Relaxed structures from a DFT study of interstitial O in amorphous Ga2O3

They can include metastable forms and reference structures, such as a clean host or a free molecule. Learned potentials proposed many of the starting structures, and made any amorphous part.

A periodic cell (Ga72O109, charge -2), relaxed in HSE06:
181
Lattice="12.8193 0 0 0 12.8193 0 0 0 12.8193" pbc="T T T"
O 3.841 7.97 0.062
Ga 8.331 9.347 0.147
O 11.726 9.795 0.052
Ga 11.492 4.052 0.313
O 2.739 12.672 0.325
O 10.614 2.448 0.383
O 5.829 0.026 0.493
O 8.07 3.811 0.542
O 1.702 9.765 0.512
Ga 6.521 1.737 0.553
Ga 1.485 1.147 0.747
Ga 1.913 4.654 0.81
O 0.381 7.46 0.842
O 8.315 11.097 0.795
Ga 4.756 6.522 0.901
Ga 3.132 10.975 0.987
Ga 11.373 7.044 1.144
O 10.45 12.499 1.101
O 6.573 5.59 1.367
O 8.635 8.137 1.413
O 1.929 2.84 1.53
O 10.968 5.291 1.61
O 0.016 0.63 1.727
Ga 0.173 9.214 1.667
Ga 11.104 1.335 1.8
O 3.605 5.402 1.792
O 4.879 10.709 2.026
Ga 7.359 7.103 2.073
O 5.64 7.823 2.077
O 6.561 2.275 2.305
Ga 7.256 4.004 2.266
Ga 9.083 12.08 2.295
Ga 5.641 12.369 2.317
O 1.065 5.097 2.542
O 11.446 8.283 2.487
O 11.952 3.023 2.56
O 12.409 10.622 2.771
O 2.432 11.193 2.779
O 4.45 0.818 2.975
O 1.541 8.404 2.996
O 9.712 0.957 3.087
Ga 0.962 3.214 3.055
Ga 5.386 9.337 3.096
Ga 0.541 12.181 3.064
O 7.311 12.222 3.11
O 8.8 4.064 3.317
Ga 10.705 4.139 3.329
Ga 1.457 6.638 3.491
O 1.741 0.754 3.56
Ga 5.137 2.44 3.607
O 5.803 4.316 3.608
Ga 4.083 5.066 3.56
O 9.466 10.82 3.605
Ga 10.899 9.581 3.678
O 7.772 6.695 3.829
Ga 2.368 9.673 4.004
O 6.961 9.461 4.081
Ga 3.215 12.609 4.148
O 3.51 3.39 4.161
O 4.129 9.062 4.387
O 3.022 6.274 4.476
Ga 7.814 11.059 4.535
O 12.353 0.111 4.551
Ga 8.596 5.28 4.683
O 10.482 5.488 4.657
O 9.894 8.283 4.807
O 4.772 11.85 4.795
Ga 9.658 1.355 4.873
O 1.013 3.023 4.89
Ga 8.074 8.191 4.893
O 10.82 2.811 4.951
O 0.482 6.777 5.117
O 1.677 10.902 5.107
Ga 0.892 1.147 5.316
O 5.746 1.963 5.316
O 11.593 10.043 5.391
Ga 5.753 0.179 5.783
Ga 2.637 3.428 5.797
Ga 11.685 6.273 5.813
Ga 11.667 11.829 5.826
O 2.563 0.578 5.89
O 8.351 2.092 5.946
O 7.379 12.125 5.989
O 10.016 12.647 5.972
O 7.552 4.876 6.086
Ga 4.269 8.804 6.228
Ga 6.611 3.244 6.348
Ga 1.988 6.772 6.326
O 2.446 8.589 6.298
O 8.527 9.859 6.284
Ga 11.615 3.135 6.545
O 7.248 7.577 6.465
Ga 10.374 9.144 6.489
O 12.354 4.788 6.748
O 2.379 4.979 6.851
Ga 1.492 10.57 6.873
O 0.037 1.827 6.973
O 5.21 4.438 7.011
Ga 6.252 6.025 7.023
O 10.872 7.373 7.099
O 5.5 9.854 7.14
O 4.712 7.234 7.189
O 0.089 11.885 7.172
O 3.245 2.571 7.315
Ga 8.873 11.734 7.294
Ga 7.229 9.172 7.49
O 5.078 0.203 7.551
Ga 3.167 0.603 7.631
Ga 8.838 2.063 7.724
O 10.393 10.545 7.838
O 2.961 11.33 7.755
O 10.367 3.07 7.953
O 7.209 2.814 8.092
O 1.037 6.83 8.07
O 0.518 9.693 8.203
Ga 5.651 11.418 8.213
Ga 3.622 4.139 8.306
Ga 0.635 5.04 8.303
O 9.024 0.393 8.481
O 7.469 10.973 8.491
Ga 0.267 1.225 8.716
Ga 12.025 10.996 8.711
O 6.629 5.761 8.866
Ga 10.86 6.729 8.862
Ga 4.202 7.432 8.978
O 2.015 0.795 9.13
O 2.909 8.692 9.137
O 11.8 0.024 9.243
O 7.659 8.603 9.188
O 1.762 4.028 9.319
O 11.791 5.168 9.268
Ga 0.85 8.246 9.283
Ga 6.595 3.946 9.371
O 3.642 5.762 9.416
Ga 3.162 10.48 9.371
O 4.842 3.387 9.659
O 9.269 6.442 9.665
Ga 10.947 3.569 9.76
O 11.789 7.954 9.797
O 4.898 10.98 9.808
Ga 10.204 0.514 9.927
O 12.51 2.582 9.902
Ga 7.211 7.044 10.069
O 5.372 7.872 10.304
Ga 7.683 10.099 10.329
O 9.776 2.226 10.399
O 11.965 10.433 10.474
O 2.077 11.232 10.599
O 7.598 3.84 10.862
O 4.213 0.661 10.963
Ga 1.149 3.252 10.953
O 7.084 11.785 11.037
Ga 2.333 0.154 11.09
O 1.184 8.599 11.091
Ga 4.388 2.483 11.22
Ga 3.559 5.315 11.183
Ga 11.067 8.931 11.257
O 9.246 9.538 11.322
O 9.951 12.221 11.337
Ga 9.52 6.088 11.447
O 10.35 4.432 11.58
Ga 5.279 12.021 11.599
O 2.981 3.62 11.666
Ga 0.73 10.41 11.651
O 1.421 1.592 11.752
O 7.72 6.411 11.751
Ga 5 8.944 11.813
O 6.802 9.261 11.916
Ga 9.055 2.844 12.052
O 5.13 5.654 12.071
Ga 6.779 4.743 12.312
O 2.256 5.998 12.309
O 10.633 7.288 12.282
O 4.283 10.598 12.263
O 0.239 12.091 12.263
Ga 8.356 12.336 12.25
O 5.579 2.985 12.488
O 0.371 4.141 12.472
Ga 11.347 11.657 12.542
O 8.109 1.279 12.574
Ga 1.901 7.829 12.608
